Relaxed structures: Pm-3m ScPt3(110) on Ia-3 La2O3(110)

4 cells of ScPt3(110) on 1 of La2O3(110), with [1-1-2] along [1-1-1]; the film is strained by +0.9% and +0.9% in the plane and −0.4% along its normal. The learned potential PET-MAD placed the film on the substrate, for up to three pairs of terminations. DFT then relaxed up to 6 Å on each side of the interface, with the rest of the substrate held and the rest of the film rigid, and the same atoms of each slab alone.

The interface (40 La, 60 O, 60 Pt and 20 Sc atoms), relaxed in r2SCAN+rVV10:
180
Lattice="9.8162 0 0 -3.2721 9.2548 0 0 0 46.08" pbc="T T F"
O 0.89 4.561 6.795
La 4.711 0.272 6.852
O 4.1 2.507 6.864
O 7.115 6.402 6.996
La 1.665 2.4 7.083
La 4.948 6.988 7.057
O 2.652 7.501 7.075
La -1.365 4.477 7.242
O -0.659 2.122 7.333
O 2.568 0.045 7.407
La 1.816 5.771 8.572
O 5.628 8.332 8.739
O 5.627 0.937 8.825
O 4.325 5.663 8.779
La -1.796 7.83 8.862
La 4.753 3.272 8.959
O 2.262 3.368 9.103
O 7.13 3.611 9.054
O -0.551 5.779 9.056
La 8.031 1.32 9.17
O 2.236 6.903 10.719
O -0.788 9.168 10.654
La 4.723 7.082 10.751
O -0.532 2.456 10.876
La 4.898 0.006 10.956
La -1.616 4.638 10.956
O 7.094 6.813 11.007
O 7.343 0.053 11.249
La 1.826 2.185 11.167
O 4.312 2.358 11.166
La -1.45 7.966 12.708
O 7.095 3.458 12.779
O 4.314 5.945 12.793
La 8.367 1.421 12.936
O -0.551 5.642 12.868
La 1.822 6.048 12.936
O 2.231 3.675 13.004
O 0.895 0.901 13.094
O 0.895 8.362 13.079
La 4.722 3.602 13.164
O 4.167 9.246 14.64
La 7.994 4.759 14.711
O -2.488 7.166 14.729
O 4.056 2.019 14.85
La 1.636 2.314 14.94
La 4.908 6.941 14.94
O -0.784 2.609 15.029
O 5.649 4.636 15.24
O 2.488 6.716 15.15
La 1.822 9.123 15.168
La 8.367 1.025 16.715
O 2.377 3.726 16.786
O -0.895 5.52 16.801
O 1.041 0.953 16.876
La 4.722 3.207 16.944
La -1.823 7.834 16.944
O 0.551 8.241 17.012
O 5.993 1.169 17.101
O 5.503 7.937 17.086
La 1.45 5.916 17.172
O 5.76 4.558 18.647
O 8.775 2.271 18.737
La 1.45 2.446 18.719
La 4.908 0 18.947
La -1.636 4.627 18.947
O 2.721 7.071 18.858
O 3.823 2.184 19.037
O 0.784 4.697 19.247
La 5.095 6.809 19.176
O -2.231 6.984 19.158
La 5.096 3.327 20.732
O 1.051 1.314 20.789
O 0.554 8.097 20.813
O 5.995 1.001 20.905
La 8.368 1.41 20.933
La 1.822 6.062 20.97
O 5.499 8.304 21.007
O 7.436 3.728 21.068
O 4.152 5.516 21.101
La -1.822 8.241 21.16
O 0.946 4.651 22.722
La 4.729 0.132 22.782
O 4.137 2.565 22.806
La 1.685 2.34 22.932
O 7.33 6.705 22.877
La 4.878 6.926 22.949
O 9.064 2.06 23.146
La -1.422 4.523 23.119
O 2.465 7.234 23.072
O 2.38 0.027 23.257
La 1.783 5.673 24.83
O 5.602 0.803 24.947
O 7.253 3.669 24.948
O 4.32 5.674 24.889
La -1.807 7.914 24.907
O 5.532 8.186 24.876
La 4.819 3.345 25.033
La 8.026 1.243 25.112
O 2.206 3.202 25.053
O -0.684 5.754 25.055
Sc 4.949 7.018 26.545
Sc -1.598 4.737 26.636
Sc 5.07 0.206 26.824
Sc 1.775 2.559 26.891
Pt 0.179 7.173 27.087
Pt 0.162 0.241 27.16
Pt 3.387 4.836 27.337
Pt 6.646 2.521 27.373
Pt -2.365 7.09 28.126
Pt 7.497 0.131 28.224
Pt 2.621 0.211 28.22
Pt -0.651 2.584 28.216
Pt 0.887 4.831 28.247
Pt 5.883 4.91 28.241
Pt 2.625 7.213 28.206
Pt 4.162 2.451 28.258
Pt 5.05 7.161 29.648
Pt 5.049 0.21 29.693
Pt 1.762 2.516 29.706
Pt -1.509 4.849 29.653
Sc 0.127 7.166 29.742
Sc 0.146 0.206 29.779
Sc 3.395 4.841 29.848
Sc 6.683 2.518 29.869
Pt 2.594 0.214 31.106
Pt 7.498 0.193 31.112
Pt -0.676 2.529 31.109
Pt 4.214 2.514 31.124
Pt 0.93 4.835 31.112
Pt 5.866 4.854 31.112
Pt -2.324 7.146 31.086
Pt 2.588 7.163 31.103
Pt 0.131 0.209 32.513
Sc 5.039 0.209 32.513
Sc 1.767 2.522 32.513
Pt 6.675 2.522 32.513
Sc -1.505 4.836 32.513
Pt 3.403 4.836 32.513
Pt 0.131 7.15 32.513
Sc 5.039 7.15 32.513
Pt 2.585 0.209 33.912
Pt 7.493 0.209 33.912
Pt -0.687 2.522 33.912
Pt 4.221 2.522 33.912
Pt 0.949 4.836 33.912
Pt 5.857 4.836 33.912
Pt -2.324 7.15 33.912
Pt 2.585 7.15 33.912
Sc 0.134 0.209 35.29
Pt 5.04 0.21 35.286
Pt 1.769 2.523 35.286
Sc 6.678 2.523 35.29
Pt -1.504 4.837 35.286
Sc 3.406 4.837 35.29
Sc 0.134 7.151 35.29
Pt 5.04 7.151 35.286
Pt 2.585 0.207 36.647
Pt 7.499 0.212 36.647
Pt -0.687 2.521 36.647
Pt 4.227 2.526 36.647
Pt 0.955 4.84 36.647
Pt 5.858 4.834 36.647
Pt 2.585 7.148 36.647
Pt -2.317 7.154 36.647
Pt 0.138 0.212 38.053
Sc 5.048 0.213 38.123
Sc 1.776 2.527 38.123
Pt 6.683 2.526 38.053
Sc -1.496 4.841 38.123
Pt 3.411 4.84 38.053
Pt 0.138 7.154 38.053
Sc 5.048 7.155 38.123
Pt 2.614 0.242 39.346
Pt 7.482 0.188 39.345
Pt 4.211 2.502 39.345
Pt -0.658 2.556 39.346
Pt 0.938 4.815 39.345
Pt 5.886 4.87 39.346
Pt -2.334 7.129 39.345
Pt 2.614 7.183 39.346

The strained slab of Pm-3m ScPt3(110) alone (60 Pt and 20 Sc atoms), relaxed in r2SCAN+rVV10:
80
Lattice="9.8162 0 0 -3.2721 9.2548 0 0 0 25.6" pbc="T T F"
Pt 0.123 0.203 6.726
Sc 5.031 0.203 6.654
Sc 1.759 2.517 6.654
Pt 6.668 2.517 6.726
Sc -1.513 4.83 6.654
Pt 3.396 4.83 6.726
Pt 0.124 7.144 6.726
Sc 5.031 7.144 6.654
Pt 2.588 0.219 7.835
Pt 7.474 0.188 7.834
Pt -0.684 2.532 7.835
Pt 4.202 2.501 7.834
Pt 0.93 4.815 7.834
Pt 5.86 4.846 7.835
Pt -2.342 7.129 7.835
Pt 2.588 7.16 7.835
Pt 5.032 0.203 9.315
Pt 1.759 2.517 9.315
Pt -1.513 4.831 9.315
Pt 5.032 7.144 9.315
Sc 0.124 0.203 9.36
Sc 6.668 2.517 9.36
Sc 3.396 4.831 9.36
Sc 0.123 7.144 9.36
Pt 2.581 0.207 10.719
Pt 7.482 0.199 10.719
Pt -0.692 2.521 10.719
Pt 4.21 2.512 10.719
Pt 0.938 4.826 10.719
Pt 5.853 4.835 10.719
Pt -2.334 7.14 10.719
Pt 2.58 7.149 10.719
Pt 0.123 0.203 12.115
Sc 5.031 0.203 12.115
Sc 1.759 2.516 12.115
Pt 6.667 2.516 12.115
Sc -1.513 4.83 12.115
Pt 3.395 4.83 12.115
Pt 0.123 7.144 12.115
Sc 5.031 7.144 12.115
Pt 2.577 0.203 13.514
Pt 7.485 0.203 13.514
Pt -0.695 2.516 13.514
Pt 4.213 2.516 13.514
Pt 0.941 4.83 13.514
Pt 5.849 4.83 13.514
Pt -2.331 7.144 13.514
Pt 2.577 7.144 13.514
Sc 0.127 0.203 14.892
Pt 5.033 0.204 14.888
Pt 1.761 2.517 14.888
Sc 6.671 2.517 14.892
Pt -1.511 4.831 14.888
Sc 3.399 4.831 14.892
Sc 0.127 7.144 14.892
Pt 5.033 7.145 14.888
Pt 2.578 0.201 16.249
Pt 7.492 0.206 16.249
Pt -0.694 2.515 16.249
Pt 4.22 2.52 16.249
Pt 0.948 4.834 16.249
Pt 5.85 4.828 16.249
Pt -2.324 7.148 16.249
Pt 2.578 7.142 16.249
Pt 0.131 0.206 17.656
Sc 5.04 0.207 17.725
Sc 1.768 2.521 17.725
Pt 6.675 2.52 17.656
Sc -1.504 4.835 17.725
Pt 3.403 4.834 17.656
Pt 0.131 7.148 17.656
Sc 5.04 7.149 17.725
Pt 2.606 0.236 18.948
Pt 7.475 0.182 18.948
Pt -0.666 2.55 18.948
Pt 4.203 2.496 18.948
Pt 0.931 4.809 18.948
Pt 5.878 4.864 18.948
Pt -2.341 7.123 18.948
Pt 2.606 7.177 18.948

The interface (40 La, 60 O, 60 Pt and 20 Sc atoms), relaxed in r2SCAN+rVV10:
180
Lattice="9.8162 0 0 -3.2721 9.2548 0 0 0 46.08" pbc="T T F"
La 1.867 5.608 6.823
O 5.573 0.933 6.873
O 5.866 8.563 6.919
O 4.21 5.542 7.006
La -1.835 7.83 7.03
La 4.71 3.201 7.063
O -0.43 5.976 7.114
La 7.859 1.274 7.225
O 2.182 3.456 7.226
O 6.941 3.511 7.321
O -0.828 9.176 8.539
La 4.751 7.072 8.621
O 2.235 6.875 8.703
O -0.577 2.401 8.848
La -1.573 4.601 8.844
O 7.155 6.83 8.944
La 1.604 9.248 8.895
O 7.274 0.117 9.191
La 1.767 2.192 9.156
O 4.268 2.349 9.176
La -1.453 7.955 10.734
O 7.106 3.474 10.767
O 4.337 5.976 10.756
La 8.341 1.429 10.932
O -0.543 5.659 10.877
La 1.822 6.041 10.933
O 2.224 3.686 11.005
O 0.886 0.883 11.084
La 4.739 3.617 11.142
O 0.866 8.359 11.069
O 4.167 9.246 12.613
La 7.994 4.759 12.685
O -2.488 7.166 12.703
O 4.056 2.019 12.824
La 1.636 2.314 12.914
La 4.908 6.941 12.914
O -0.784 2.609 13.003
O 2.488 6.716 13.124
La 1.822 9.123 13.142
O 5.649 4.636 13.214
La 8.367 1.025 14.689
O 1.041 0.953 14.849
O 2.377 3.726 14.76
O -0.895 5.52 14.775
La 4.722 3.207 14.917
La -1.823 7.834 14.917
O 0.551 8.241 14.985
O 5.993 1.169 15.075
La 1.45 5.916 15.146
O 5.503 7.937 15.06
O 5.76 4.558 16.621
O 8.775 2.271 16.71
La 1.45 2.446 16.693
O 2.721 7.071 16.832
La 4.908 0 16.921
La -1.636 4.627 16.921
O 3.823 2.184 17.011
La 5.095 6.809 17.149
O -2.231 6.984 17.132
O 0.784 4.697 17.221
La 5.095 3.339 18.696
O 1.041 1.318 18.782
O 0.551 8.085 18.767
O 5.993 1.014 18.857
La 8.367 1.421 18.925
La 1.822 6.048 18.925
O 5.503 8.302 18.993
O 7.439 3.735 19.068
O 4.167 5.529 19.082
La -1.823 8.23 19.153
O 0.904 4.637 20.634
La 4.707 0.134 20.71
O 4.051 2.545 20.697
O 7.334 6.646 20.839
La 1.64 2.329 20.903
La 4.909 6.932 20.946
O 2.493 7.25 21.04
O 9.045 2.092 21.113
La -1.433 4.499 21.142
O 2.37 0.023 21.245
La 1.825 5.666 22.749
O 5.537 0.877 22.845
O 5.66 8.293 22.811
La 4.735 3.262 22.903
O 4.298 5.619 22.908
La -1.808 7.831 22.944
O 7.126 3.606 22.997
La 7.928 1.223 23.074
O 2.196 3.309 23.065
O -0.558 5.766 23.092
La 4.784 7.07 24.806
O -0.907 9.128 24.792
O -0.704 2.179 24.86
La -1.605 4.595 24.897
O 2.118 6.722 24.895
O 7.237 6.887 25.01
La 4.899 0.035 25.06
O 7.321 0.095 25.071
La 1.75 2.183 25.088
O 4.348 2.558 25.066
Sc -1.677 8.064 26.531
Sc 8.251 1.196 26.59
Sc 4.848 3.353 26.846
Sc 1.734 5.979 26.753
Pt 6.45 5.702 27.039
Pt 0.072 3.603 27.133
Pt 3.339 8.153 27.339
Pt 3.251 1.092 27.374
Pt -0.837 5.881 28.141
Pt 0.739 1.138 28.168
Pt 5.786 1.228 28.248
Pt 7.369 3.425 28.159
Pt 2.489 3.534 28.217
Pt 4.066 5.732 28.227
Pt 0.792 8.019 28.227
Pt 5.836 8.133 28.168
Pt 8.193 1.169 29.626
Pt -1.624 8.112 29.625
Pt 4.913 3.476 29.681
Pt 1.633 5.785 29.662
Sc 6.559 5.784 29.703
Sc -0.01 3.485 29.755
Sc 3.278 8.083 29.833
Sc 3.276 1.179 29.862
Pt 0.807 1.159 31.077
Pt 5.751 1.172 31.102
Pt 2.452 3.497 31.093
Pt 7.36 3.473 31.074
Pt -0.811 5.801 31.071
Pt 4.1 5.775 31.092
Pt 0.81 8.092 31.097
Pt 5.75 8.109 31.072
Pt 3.277 1.163 32.49
Sc 8.185 1.163 32.49
Pt 0.005 3.477 32.49
Sc 4.913 3.477 32.49
Sc 1.641 5.79 32.49
Pt 6.549 5.79 32.49
Sc -1.632 8.104 32.49
Pt 3.277 8.104 32.49
Pt 0.823 1.163 33.89
Pt 5.731 1.163 33.89
Pt 2.459 3.477 33.89
Pt 7.367 3.477 33.89
Pt -0.814 5.79 33.89
Pt 4.095 5.79 33.89
Pt 0.823 8.104 33.89
Pt 5.731 8.104 33.89
Sc 3.28 1.164 35.268
Pt 8.187 1.164 35.263
Sc 0.008 3.477 35.268
Pt 4.915 3.478 35.263
Pt 1.642 5.791 35.263
Sc 6.553 5.791 35.268
Pt -1.63 8.105 35.263
Sc 3.28 8.105 35.268
Pt 0.829 1.167 36.624
Pt 5.731 1.161 36.624
Pt 2.459 3.475 36.624
Pt 7.373 3.48 36.624
Pt -0.813 5.789 36.624
Pt 4.101 5.794 36.624
Pt 0.829 8.108 36.624
Pt 5.731 8.102 36.624
Pt 3.284 1.167 38.031
Pt 0.012 3.481 38.031
Pt 6.556 5.794 38.031
Pt 3.284 8.108 38.031
Sc 8.194 1.168 38.1
Sc 4.922 3.481 38.1
Sc 1.65 5.795 38.1
Sc -1.622 8.109 38.1
Pt 0.812 1.142 39.323
Pt 5.76 1.196 39.323
Pt 2.488 3.51 39.323
Pt 7.357 3.456 39.323
Pt -0.785 5.824 39.323
Pt 4.084 5.769 39.323
Pt 0.812 8.083 39.323
Pt 5.76 8.137 39.323

The interface (40 La, 60 O, 60 Pt and 20 Sc atoms), relaxed in r2SCAN+rVV10:
180
Lattice="9.8162 0 0 -3.2721 9.2548 0 0 0 46.08" pbc="T T F"
O 0.89 4.561 6.821
La 4.711 0.272 6.877
O 4.1 2.507 6.889
O 7.115 6.402 7.021
La 1.665 2.4 7.108
La 4.948 6.988 7.082
O 2.652 7.501 7.1
La -1.365 4.477 7.267
O 2.568 0.045 7.432
O -0.659 2.122 7.358
La 1.816 5.771 8.597
O 4.325 5.663 8.804
O 5.628 8.332 8.764
O 5.627 0.937 8.85
La -1.796 7.83 8.887
La 4.753 3.272 8.984
O 2.262 3.368 9.129
O 7.13 3.611 9.079
O -0.551 5.779 9.081
La 8.031 1.32 9.195
O 2.236 6.903 10.744
O -0.788 9.168 10.679
La 4.723 7.082 10.776
O -0.532 2.456 10.902
La 4.898 0.006 10.981
La -1.616 4.638 10.982
O 7.094 6.813 11.032
La 1.826 2.185 11.192
O 4.312 2.358 11.191
O 7.343 0.053 11.274
La -1.45 7.966 12.733
O 7.095 3.458 12.804
O 4.314 5.945 12.819
O -0.551 5.642 12.893
La 8.367 1.421 12.961
O 2.231 3.675 13.029
La 1.822 6.048 12.961
O 0.895 0.901 13.119
O 0.895 8.362 13.104
La 4.722 3.602 13.19
La 7.994 4.759 14.737
O 4.167 9.246 14.665
O -2.488 7.166 14.754
O 4.056 2.019 14.875
La 1.636 2.314 14.965
La 4.908 6.941 14.965
O -0.784 2.609 15.055
O 2.488 6.716 15.176
La 1.822 9.123 15.193
O 5.649 4.636 15.265
La 8.367 1.025 16.74
O 2.377 3.726 16.811
O -0.895 5.52 16.826
O 1.041 0.953 16.901
La 4.722 3.207 16.969
La -1.823 7.834 16.969
O 0.551 8.241 17.037
O 5.993 1.169 17.126
O 5.503 7.937 17.111
La 1.45 5.916 17.197
La 1.45 2.446 18.744
O 5.76 4.558 18.672
O 8.775 2.271 18.762
O 2.721 7.071 18.883
La 4.908 0 18.972
La -1.636 4.627 18.972
O 3.823 2.184 19.062
La 5.095 6.809 19.201
O -2.231 6.984 19.183
O 0.784 4.697 19.273
La 5.101 3.333 20.748
O 1.043 1.316 20.816
O 0.557 8.091 20.833
O 5.995 0.999 20.916
La 8.359 1.409 20.95
La 1.834 6.054 20.981
O 7.442 3.745 21.108
O 4.177 5.519 21.14
O 5.498 8.297 21.052
La -1.825 8.24 21.184
O 0.913 4.669 22.715
La 4.739 0.114 22.788
O 4.086 2.524 22.765
O 7.345 6.718 22.913
La 1.644 2.336 22.968
La 4.905 6.912 23.027
O 9.051 2.08 23.147
O 2.502 7.239 23.062
La -1.45 4.528 23.201
O 2.379 0.031 23.278
O 5.767 0.925 24.801
O 4.251 5.52 24.835
La 1.796 5.72 24.777
O 5.682 8.315 24.813
O 7.103 3.535 24.88
La -1.785 7.935 24.921
La 4.721 3.19 24.96
O 2.261 3.387 24.952
O -0.589 5.909 24.952
La 8.076 1.263 25.085
Pt 5.589 0.963 26.955
Pt 0.729 1.095 26.996
Pt 2.312 3.303 27.008
Pt 7.26 3.486 26.995
Pt -0.825 5.697 27.014
Pt 4.106 5.693 26.959
Pt 0.779 7.993 26.994
Pt 5.625 8.049 26.965
Sc 3.184 1.042 28.271
Pt 8.075 1.1 28.347
Sc -0.098 3.383 28.285
Pt 1.611 5.678 28.337
Sc 6.484 5.724 28.267
Pt -1.708 8.017 28.311
Sc 3.206 7.978 28.266
Pt 4.813 3.35 28.362
Pt 4.042 5.704 29.647
Pt 0.717 1.043 29.729
Pt 5.622 1.029 29.654
Pt 2.359 3.343 29.678
Pt 7.285 3.409 29.66
Pt -0.903 5.679 29.677
Pt 0.731 7.971 29.725
Pt 5.64 7.994 29.656
Pt 3.193 1.056 31.075
Sc 8.082 1.066 31.082
Pt -0.085 3.375 31.08
Sc 4.826 3.368 31.082
Sc 1.571 5.672 31.076
Pt 6.461 5.686 31.084
Sc -1.72 7.996 31.081
Pt 3.198 7.998 31.074
Pt 0.741 1.063 32.461
Pt 5.649 1.063 32.461
Pt 2.377 3.377 32.461
Pt 7.286 3.377 32.461
Pt -0.895 5.691 32.461
Pt 4.013 5.691 32.461
Pt 0.741 8.004 32.461
Pt 5.649 8.004 32.461
Sc 3.195 1.063 33.86
Pt 8.104 1.063 33.86
Sc -0.077 3.377 33.86
Pt 4.831 3.377 33.86
Pt 1.559 5.691 33.86
Sc 6.467 5.691 33.86
Pt -1.713 8.004 33.86
Sc 3.195 8.004 33.86
Pt 0.746 1.069 35.237
Pt 5.646 1.059 35.237
Pt 2.374 3.373 35.237
Pt 7.29 3.382 35.237
Pt -0.898 5.686 35.237
Pt 4.018 5.696 35.237
Pt 0.746 8.01 35.237
Pt 5.646 8 35.237
Sc 8.102 1.064 36.607
Sc 4.83 3.377 36.607
Sc 1.558 5.691 36.607
Sc -1.714 8.005 36.607
Pt 3.197 1.065 36.662
Pt -0.075 3.379 36.662
Pt 6.47 5.693 36.662
Pt 3.197 8.007 36.662
Pt 5.637 1.045 38.129
Pt 0.754 1.083 38.127
Pt 2.365 3.359 38.129
Pt 7.298 3.397 38.127
Pt -0.907 5.673 38.129
Pt 4.026 5.71 38.127
Pt 0.754 8.024 38.127
Pt 5.637 7.986 38.129
Pt 8.105 1.062 39.218
Pt 4.833 3.376 39.218
Pt 1.561 5.689 39.218
Pt -1.711 8.003 39.218
Sc 3.195 1.065 39.322
Sc -0.077 3.378 39.322
Sc 6.467 5.692 39.322
Sc 3.195 8.006 39.322

The strained slab of Pm-3m ScPt3(110) alone (60 Pt and 20 Sc atoms), relaxed in r2SCAN+rVV10:
80
Lattice="9.8162 0 0 -3.2721 9.2548 0 0 0 25.6" pbc="T T F"
Pt 0.762 1.092 6.652
Pt 5.641 1.052 6.652
Pt 2.369 3.365 6.652
Pt 7.307 3.406 6.652
Pt -0.903 5.679 6.652
Pt 4.034 5.72 6.652
Pt 0.762 8.033 6.652
Pt 5.641 7.993 6.652
Sc 3.201 1.071 7.858
Pt 8.109 1.071 7.948
Sc -0.071 3.384 7.857
Pt 4.837 3.385 7.948
Pt 1.565 5.698 7.948
Sc 6.474 5.699 7.857
Pt -1.707 8.012 7.948
Sc 3.201 8.012 7.857
Pt 0.743 1.066 9.341
Pt 5.657 1.074 9.341
Pt 2.385 3.388 9.341
Pt 7.287 3.379 9.341
Pt -0.887 5.702 9.341
Pt 4.015 5.693 9.341
Pt 0.743 8.007 9.341
Pt 5.657 8.016 9.341
Pt 3.199 1.069 10.703
Sc 8.107 1.069 10.708
Pt -0.073 3.383 10.703
Sc 4.835 3.383 10.708
Sc 1.563 5.697 10.708
Pt 6.471 5.697 10.703
Sc -1.709 8.01 10.708
Pt 3.199 8.01 10.703
Pt 0.744 1.069 12.086
Pt 5.652 1.069 12.086
Pt 2.38 3.382 12.086
Pt 7.288 3.382 12.086
Pt -0.892 5.696 12.086
Pt 4.016 5.696 12.086
Pt 0.744 8.01 12.086
Pt 5.652 8.01 12.086
Sc 3.198 1.069 13.485
Pt 8.106 1.069 13.485
Sc -0.074 3.382 13.485
Pt 4.834 3.382 13.485
Pt 1.562 5.696 13.485
Sc 6.47 5.696 13.485
Pt -1.71 8.01 13.485
Sc 3.198 8.01 13.485
Pt 0.749 1.074 14.863
Pt 5.649 1.064 14.862
Pt 2.377 3.378 14.862
Pt 7.293 3.388 14.863
Pt -0.896 5.692 14.862
Pt 4.021 5.701 14.863
Pt 0.749 8.015 14.863
Pt 5.649 8.006 14.862
Sc 8.105 1.069 16.232
Sc 4.833 3.383 16.232
Sc 1.561 5.697 16.232
Sc -1.711 8.01 16.232
Pt 3.2 1.071 16.287
Pt -0.072 3.385 16.287
Pt 6.472 5.698 16.287
Pt 3.2 8.012 16.287
Pt 0.757 1.088 17.752
Pt 5.64 1.051 17.754
Pt 2.367 3.364 17.754
Pt 7.301 3.402 17.752
Pt -0.905 5.678 17.754
Pt 4.029 5.716 17.752
Pt 0.757 8.029 17.752
Pt 5.639 7.992 17.754
Pt 8.108 1.067 18.843
Pt 4.836 3.381 18.843
Pt 1.563 5.695 18.843
Pt -1.708 8.008 18.843
Sc 3.198 1.07 18.948
Sc -0.074 3.384 18.948
Sc 6.47 5.697 18.948
Sc 3.198 8.011 18.948
